Relaxed surfaces of SBi2Te2 (R-3m)

Miller indices refer to the conventional cell with roughly a = 4.2 Å, c = 29.7 Å. A slab's termination, or an adsorbate's site, needn't be the most stable one. Unless it was free, the lattice is the bulk crystal's, which may come from another functional.

A (0001) slab (4 Bi, 2 S and 4 Te atoms), relaxed in r2SCAN+D4:
10
Lattice="4.2604 0 0 -2.1302 3.6896 0 0 0 31.7361" pbc="T T F"
Te 0 0 7.238
Bi 2.13 1.23 9.006
S 0 2.46 10.747
Bi 0 0 12.482
Te 2.13 1.23 14.255
Te 0 2.46 17.481
Bi 0 0 19.254
S 2.13 1.23 20.989
Bi 0 2.46 22.73
Te 0 0 24.498
